Relaxed structures from a DFT study of one Cs atom on free-standing pristine monolayer h-BN

They can include metastable forms and reference structures, such as a clean host or a free molecule. Learned potentials proposed many of the starting structures, and made any amorphous part.

A slab (B36CsN36, net moment 1 μB), relaxed in r2SCAN+rVV10:
73
Lattice="14.9964 0 0 -7.4982 12.9873 0 0 0 14" pbc="T T F"
N 1.248 0.722 5.308
N 3.749 0.721 5.314
N 6.248 0.721 5.323
N 8.748 0.721 5.32
N 11.247 0.721 5.31
N 13.747 0.722 5.309
B 0 1.443 5.274
B 2.503 1.444 5.31
B 5 1.443 5.321
B 7.498 1.443 5.323
B 9.996 1.443 5.316
B 12.492 1.444 5.307
N 0 2.885 5.309
N 2.499 2.886 5.312
N 4.999 2.886 5.321
N 7.498 2.886 5.322
N 9.997 2.886 5.316
N 12.497 2.886 5.307
B -1.253 3.611 5.306
B 1.253 3.611 5.31
B 3.751 3.609 5.32
B 6.249 3.608 5.324
B 8.747 3.608 5.321
B 11.244 3.609 5.313
N -1.25 5.05 5.309
N 1.25 5.05 5.313
N 3.749 5.05 5.322
N 6.248 5.05 5.324
N 8.748 5.05 5.321
N 11.247 5.05 5.315
B -2.501 5.773 5.315
B 0 5.773 5.314
B 2.5 5.773 5.32
B 4.999 5.772 5.325
B 7.498 5.772 5.324
B 9.997 5.772 5.32
N -2.5 7.215 5.319
N 0 7.215 5.319
N 2.499 7.215 5.323
N 4.999 7.215 5.325
N 7.498 7.215 5.323
N 9.997 7.215 5.321
B -3.75 7.936 5.322
B -1.25 7.937 5.321
B 1.25 7.936 5.323
B 3.749 7.936 5.325
B 6.248 7.936 5.324
B 8.748 7.936 5.323
N -3.75 9.379 5.321
N -1.25 9.379 5.323
N 1.25 9.379 5.324
N 3.749 9.379 5.323
N 6.248 9.379 5.321
N 8.748 9.379 5.32
B -4.999 10.1 5.319
B -2.5 10.101 5.323
B 0 10.101 5.324
B 2.499 10.101 5.324
B 4.998 10.099 5.32
B 7.498 10.098 5.318
N -4.999 11.544 5.313
N -2.5 11.544 5.321
N 0 11.544 5.324
N 2.499 11.544 5.32
N 4.999 11.544 5.313
N 7.498 11.544 5.311
B -6.248 12.261 5.309
B -3.749 12.265 5.317
B -1.25 12.266 5.324
B 1.249 12.265 5.323
B 3.748 12.265 5.315
B 6.247 12.261 5.309
Cs -0.074 1.472 8.726

A slab (B36CsN36, net moment 1 μB), relaxed in r2SCAN+rVV10:
73
Lattice="14.9964 0 0 -7.4982 12.9873 0 0 0 14" pbc="T T F"
N 1.265 0.731 5.308
N 3.765 0.732 5.305
N 6.264 0.732 5.314
N 8.763 0.732 5.315
N 11.263 0.732 5.307
N 13.763 0.731 5.308
B 0.016 1.457 5.288
B 2.519 1.455 5.307
B 5.016 1.454 5.313
B 7.514 1.453 5.318
B 10.012 1.454 5.314
B 12.508 1.455 5.308
N 0.016 2.896 5.295
N 2.515 2.896 5.305
N 5.015 2.896 5.315
N 7.514 2.896 5.319
N 10.013 2.896 5.316
N 12.512 2.896 5.306
B -1.236 3.619 5.304
B 1.267 3.619 5.303
B 3.766 3.618 5.313
B 6.265 3.618 5.319
B 8.763 3.618 5.32
B 11.261 3.618 5.314
N -1.234 5.06 5.309
N 1.265 5.06 5.309
N 3.765 5.06 5.315
N 6.264 5.06 5.32
N 8.763 5.06 5.32
N 11.263 5.06 5.315
B -2.484 5.782 5.315
B 0.016 5.782 5.312
B 2.516 5.782 5.314
B 5.015 5.782 5.318
B 7.514 5.781 5.32
B 10.013 5.782 5.319
N -2.484 7.225 5.316
N 0.016 7.225 5.315
N 2.515 7.225 5.316
N 5.015 7.225 5.316
N 7.514 7.225 5.317
N 10.013 7.225 5.316
B -3.734 7.946 5.315
B -1.234 7.946 5.316
B 1.265 7.947 5.316
B 3.765 7.946 5.315
B 6.264 7.945 5.315
B 8.764 7.945 5.315
N -3.734 9.389 5.31
N -1.234 9.39 5.315
N 1.265 9.39 5.316
N 3.765 9.389 5.311
N 6.264 9.389 5.308
N 8.763 9.389 5.307
B -4.982 10.109 5.305
B -2.484 10.111 5.313
B 0.015 10.111 5.316
B 2.515 10.111 5.313
B 5.014 10.109 5.306
B 7.514 10.106 5.309
N -4.983 11.554 5.296
N -2.484 11.554 5.309
N 0.015 11.554 5.315
N 2.515 11.554 5.31
N 5.014 11.554 5.297
N 7.514 11.555 5.309
B -6.229 12.273 5.289
B -3.731 12.276 5.304
B -1.234 12.276 5.314
B 1.265 12.276 5.315
B 3.762 12.276 5.305
B 6.26 12.273 5.29
Cs 0.035 0.02 8.712

A slab (B36CsN36, net moment 1 μB), relaxed in r2SCAN+rVV10:
73
Lattice="14.9964 0 0 -7.4982 12.9873 0 0 0 14" pbc="T T F"
N 1.256 0.736 5.307
N 3.757 0.737 5.307
N 6.256 0.737 5.316
N 8.755 0.737 5.316
N 11.255 0.737 5.306
N 13.755 0.736 5.307
B 0.008 1.463 5.289
B 2.511 1.461 5.308
B 5.008 1.459 5.315
B 7.506 1.459 5.319
B 10.004 1.459 5.314
B 12.5 1.461 5.307
N 0.008 2.902 5.296
N 2.507 2.901 5.307
N 5.006 2.902 5.318
N 7.506 2.902 5.321
N 10.005 2.902 5.317
N 12.504 2.901 5.306
B -1.244 3.625 5.305
B 1.259 3.625 5.305
B 3.758 3.624 5.315
B 6.256 3.623 5.321
B 8.755 3.623 5.321
B 11.253 3.624 5.314
N -1.242 5.066 5.31
N 1.257 5.066 5.311
N 3.757 5.066 5.317
N 6.256 5.066 5.321
N 8.755 5.066 5.321
N 11.255 5.066 5.316
B -2.492 5.788 5.315
B 0.008 5.788 5.313
B 2.508 5.788 5.316
B 5.007 5.787 5.319
B 7.506 5.787 5.321
B 10.005 5.787 5.319
N -2.492 7.23 5.316
N 0.008 7.231 5.316
N 2.507 7.231 5.316
N 5.006 7.23 5.316
N 7.506 7.23 5.317
N 10.005 7.23 5.316
B -3.742 7.951 5.315
B -1.242 7.952 5.317
B 1.257 7.952 5.317
B 3.757 7.951 5.315
B 6.256 7.95 5.314
B 8.756 7.95 5.314
N -3.742 9.395 5.31
N -1.242 9.395 5.316
N 1.257 9.395 5.316
N 3.757 9.395 5.31
N 6.256 9.395 5.306
N 8.755 9.395 5.306
B -4.99 10.114 5.304
B -2.492 10.116 5.313
B 0.008 10.117 5.317
B 2.507 10.116 5.313
B 5.006 10.114 5.304
B 7.506 10.112 5.307
N -4.991 11.56 5.295
N -2.492 11.56 5.31
N 0.008 11.56 5.316
N 2.507 11.56 5.31
N 5.006 11.56 5.294
N 7.506 11.561 5.306
B -6.237 12.279 5.288
B -3.739 12.282 5.305
B -1.242 12.282 5.315
B 1.257 12.282 5.315
B 3.754 12.282 5.304
B 6.252 12.279 5.287
Cs 7.484 12.964 8.713

A slab (B36CsN36, net moment 1 μB), relaxed in r2SCAN+rVV10:
73
Lattice="14.9964 0 0 -7.4982 12.9873 0 0 0 14" pbc="T T F"
N 1.249 0.729 5.307
N 3.748 0.729 5.316
N 6.247 0.729 5.316
N 8.747 0.729 5.307
N 11.247 0.728 5.309
N 13.745 0.728 5.309
B 0.003 1.452 5.308
B 2.5 1.451 5.314
B 4.998 1.45 5.319
B 7.496 1.451 5.314
B 9.992 1.452 5.309
B 12.496 1.454 5.29
N -0.001 2.893 5.306
N 2.499 2.893 5.317
N 4.998 2.893 5.32
N 7.497 2.893 5.317
N 9.996 2.893 5.306
N 12.496 2.893 5.296
B -1.249 3.616 5.304
B 1.25 3.615 5.313
B 3.749 3.615 5.32
B 6.247 3.615 5.32
B 8.745 3.615 5.313
B 11.245 3.616 5.304
N -1.251 5.058 5.308
N 1.249 5.058 5.314
N 3.748 5.058 5.319
N 6.247 5.058 5.319
N 8.747 5.058 5.314
N 11.246 5.058 5.308
B -2.5 5.779 5.311
B 0 5.779 5.313
B 2.499 5.779 5.317
B 4.998 5.779 5.319
B 7.497 5.779 5.317
B 9.996 5.779 5.313
N -2.501 7.222 5.313
N -0.001 7.222 5.313
N 2.498 7.222 5.313
N 4.998 7.222 5.315
N 7.497 7.222 5.313
N 9.996 7.222 5.313
B -3.75 7.944 5.314
B -1.251 7.944 5.314
B 1.249 7.943 5.313
B 3.748 7.942 5.312
B 6.247 7.942 5.312
B 8.747 7.943 5.313
N -3.75 9.387 5.313
N -1.251 9.387 5.314
N 1.249 9.387 5.308
N 3.748 9.386 5.305
N 6.247 9.386 5.305
N 8.747 9.387 5.308
B -5 10.108 5.311
B -2.501 10.108 5.315
B -0.001 10.108 5.311
B 2.498 10.106 5.304
B 4.998 10.103 5.308
B 7.498 10.106 5.304
N -5 11.551 5.309
N -2.501 11.551 5.315
N -0.001 11.551 5.31
N 2.498 11.551 5.296
N 4.998 11.552 5.309
N 7.497 11.551 5.296
B -6.247 12.273 5.305
B -3.75 12.273 5.315
B -1.251 12.273 5.315
B 1.246 12.273 5.305
B 3.744 12.271 5.29
B 6.251 12.271 5.29
Cs 4.997 12.986 8.71

A slab (B36CsN36, net moment 1 μB), relaxed in r2SCAN+rVV10:
73
Lattice="14.9964 0 0 -7.4982 12.9873 0 0 0 14" pbc="T T F"
Cs 13.702 2.142 5.29
N 1.24 0.717 8.701
N 3.739 0.717 8.688
N 6.239 0.717 8.683
N 8.738 0.717 8.689
N 11.238 0.717 8.703
N 13.737 0.718 8.69
B -0.006 1.437 8.708
B 2.492 1.439 8.692
B 4.99 1.439 8.683
B 7.488 1.439 8.684
B 9.986 1.439 8.694
B 12.484 1.436 8.71
N -0.01 2.881 8.689
N 2.49 2.882 8.69
N 4.989 2.882 8.682
N 7.488 2.882 8.682
N 9.988 2.882 8.691
N 12.488 2.881 8.69
B -1.259 3.607 8.708
B 1.244 3.606 8.689
B 3.741 3.604 8.683
B 6.239 3.603 8.679
B 8.737 3.604 8.683
B 11.233 3.606 8.69
N -1.259 5.046 8.701
N 1.24 5.046 8.69
N 3.74 5.046 8.68
N 6.239 5.046 8.676
N 8.738 5.046 8.68
N 11.237 5.046 8.69
B -2.511 5.769 8.692
B -0.008 5.769 8.692
B 2.491 5.769 8.683
B 4.99 5.768 8.676
B 7.488 5.768 8.676
B 9.986 5.769 8.682
N -2.509 7.21 8.687
N -0.009 7.21 8.688
N 2.49 7.211 8.682
N 4.989 7.211 8.676
N 7.488 7.211 8.675
N 9.988 7.211 8.68
B -3.759 7.932 8.682
B -1.259 7.932 8.685
B 1.241 7.932 8.683
B 3.74 7.932 8.679
B 6.239 7.932 8.676
B 8.738 7.932 8.677
N -3.759 9.375 8.681
N -1.259 9.375 8.683
N 1.24 9.375 8.683
N 3.74 9.375 8.683
N 6.239 9.375 8.68
N 8.738 9.375 8.681
B -5.009 10.096 8.682
B -2.509 10.097 8.682
B -0.01 10.097 8.683
B 2.49 10.096 8.684
B 4.989 10.095 8.684
B 7.489 10.095 8.682
N -5.009 11.54 8.687
N -2.509 11.54 8.683
N -0.01 11.54 8.684
N 2.49 11.54 8.689
N 4.989 11.539 8.692
N 7.488 11.539 8.69
B -6.257 12.259 8.692
B -3.759 12.261 8.685
B -1.259 12.261 8.683
B 1.24 12.261 8.687
B 3.739 12.259 8.694
B 6.239 12.256 8.69
